Relaxed structures from a DFT study of Nb in place of Ti at the 180° domain wall on (100) in tetragonal PbTiO3

They can include metastable forms and reference structures, such as a clean host or a free molecule. Learned potentials proposed many of the starting structures, and made any amorphous part.

The defect with the wall at one place (NbO108Pb36Ti35, charge +1), relaxed in r2SCAN+rVV10:
180
Lattice="8.2658 0 0 0 7.8106 0 0.0004 0.0001 35.1343" pbc="T T T"
Pb 4.087 0.187 0.027
Pb 8.221 0.187 0.027
O 2.066 1.876 -0.001
O 6.199 1.876 -0.001
Pb 4.089 4.093 0.026
Pb 8.219 4.092 0.028
O 2.066 5.782 -0.001
O 6.199 5.782 -0.001
O 0.09 1.929 1.913
O 4.223 1.929 1.914
Ti 1.9 2.01 1.948
Ti 6.033 2.01 1.948
O 0.09 5.834 1.914
O 4.223 5.834 1.914
Ti 1.9 5.915 1.948
Ti 6.033 5.916 1.949
O 2.166 3.887 1.955
O 6.299 3.887 1.954
O 2.166 7.792 1.955
O 6.299 7.792 1.955
Pb 3.78 0.032 3.912
Pb 7.913 0.03 3.912
O 2.196 1.933 3.9
O 6.329 1.933 3.899
Pb 3.78 3.935 3.912
Pb 7.913 3.937 3.912
O 2.196 5.838 3.899
O 6.329 5.838 3.899
O 0.1 1.942 5.844
O 4.234 1.942 5.845
Ti 6.005 1.953 5.849
O 2.195 3.896 5.849
O 6.327 3.896 5.849
O 0.101 5.847 5.844
O 4.233 5.847 5.844
Ti 1.872 5.859 5.848
O 2.195 7.801 5.849
O 6.327 7.802 5.848
Ti 1.871 1.953 5.851
Ti 6.004 5.859 5.851
Pb 3.777 -0.001 7.8
O 2.193 1.942 7.801
O 6.325 1.942 7.8
Pb 3.777 3.898 7.8
Pb 7.909 3.903 7.8
O 2.192 5.847 7.8
O 6.326 5.847 7.8
Pb 7.909 7.805 7.8
Ti 6.005 1.944 9.745
Ti 1.871 5.849 9.74
O 0.098 1.942 9.751
Ti 1.867 1.944 9.752
O 4.233 1.942 9.752
O 2.192 3.895 9.753
O 6.325 3.895 9.752
O 0.101 5.848 9.752
O 4.23 5.847 9.754
Ti 6.001 5.849 9.751
O 2.192 7.8 9.754
O 6.325 7.801 9.752
O 2.192 1.941 11.706
O 6.324 1.941 11.703
Pb 3.777 3.893 11.688
Pb 7.912 3.906 11.69
O 2.192 5.846 11.701
O 6.33 5.847 11.703
Pb 3.777 7.804 11.687
Pb 7.912 7.791 11.69
Ti 6.019 1.942 13.635
O 0.106 5.846 13.649
Ti 1.873 5.848 13.629
O 0.092 1.94 13.663
Ti 1.862 1.943 13.655
O 4.241 1.94 13.668
O 2.201 3.892 13.657
O 6.323 3.892 13.66
O 4.236 5.846 13.653
Ti 6.006 5.847 13.659
O 2.201 7.799 13.656
O 6.323 7.8 13.66
Pb 3.824 0.043 15.549
Pb 7.88 0.012 15.603
O 2.21 1.937 15.606
O 6.321 1.938 15.607
Pb 3.822 3.849 15.551
Pb 7.88 3.877 15.603
O 2.207 5.844 15.6
O 6.316 5.843 15.611
O 0.112 1.937 17.566
Ti 1.88 1.948 17.581
O 4.226 1.935 17.566
Ti 5.994 1.948 17.578
O 2.2 3.884 17.55
O 6.314 3.893 17.558
O 0.079 5.842 17.567
O 4.199 5.842 17.567
Nb 1.916 5.852 17.577
Ti 5.977 5.854 17.578
O 2.197 7.804 17.556
O 6.315 7.793 17.557
O 2.189 1.929 19.515
O 6.305 1.926 19.515
O 2.187 5.824 19.525
O 6.3 5.832 19.512
Pb 7.873 0.038 19.567
Pb 3.825 0.081 19.635
Pb 3.822 3.882 19.639
Pb 7.868 3.906 19.567
O 6.245 3.878 21.444
O 2.123 7.785 21.447
O 6.243 7.787 21.447
O 0.043 1.925 21.486
O 4.197 1.918 21.469
Ti 1.856 1.996 21.503
Ti 6.022 1.99 21.526
O 2.126 3.877 21.456
O 0.059 5.824 21.496
O 4.193 5.822 21.49
Ti 1.869 5.902 21.527
Ti 6.006 5.9 21.5
O 1.977 1.876 23.427
O 6.109 1.892 23.432
O 1.981 5.796 23.434
O 6.117 5.782 23.43
Pb 0.049 0.148 23.508
Pb 4.16 0.156 23.507
Pb 0.021 4.068 23.489
Pb 4.17 4.067 23.503
O 3.976 1.93 25.338
O 8.11 1.931 25.341
O 3.978 5.839 25.338
O 8.112 5.839 25.339
Ti 2.169 2.006 25.392
Ti 6.306 2.001 25.401
O 1.897 3.89 25.371
O 6.028 3.888 25.377
Ti 2.171 5.905 25.403
Ti 6.305 5.908 25.392
O 1.893 7.793 25.373
O 6.026 7.795 25.368
O 1.878 1.934 27.326
O 6.013 1.931 27.328
O 1.881 5.838 27.328
O 6.012 5.842 27.327
Pb 0.296 0.032 27.381
Pb 4.429 0.029 27.38
Pb 0.295 3.933 27.38
Pb 4.43 3.936 27.379
O 3.983 1.94 29.275
O 8.115 1.94 29.276
Ti 2.21 1.961 29.301
Ti 6.341 1.961 29.304
O 1.887 3.896 29.27
O 6.021 3.896 29.268
O 3.982 5.845 29.277
O 8.116 5.845 29.276
Ti 2.209 5.866 29.305
Ti 6.343 5.867 29.301
O 1.887 7.801 29.269
O 6.02 7.801 29.271
O 1.898 1.929 31.227
O 6.031 1.931 31.227
O 1.898 5.835 31.228
O 6.031 5.834 31.227
Pb 0.309 0.037 31.269
Pb 4.442 0.035 31.269
Pb 0.308 3.941 31.269
Pb 4.442 3.942 31.269
O 4.015 1.924 33.205
O 8.147 1.924 33.205
Ti 2.202 2.008 33.204
Ti 6.334 2.008 33.204
O 1.947 3.884 33.162
O 6.079 3.884 33.163
O 4.014 5.829 33.205
O 8.148 5.829 33.205
Ti 2.201 5.913 33.205
Ti 6.335 5.913 33.203
O 1.947 7.789 33.163
O 6.08 7.789 33.161
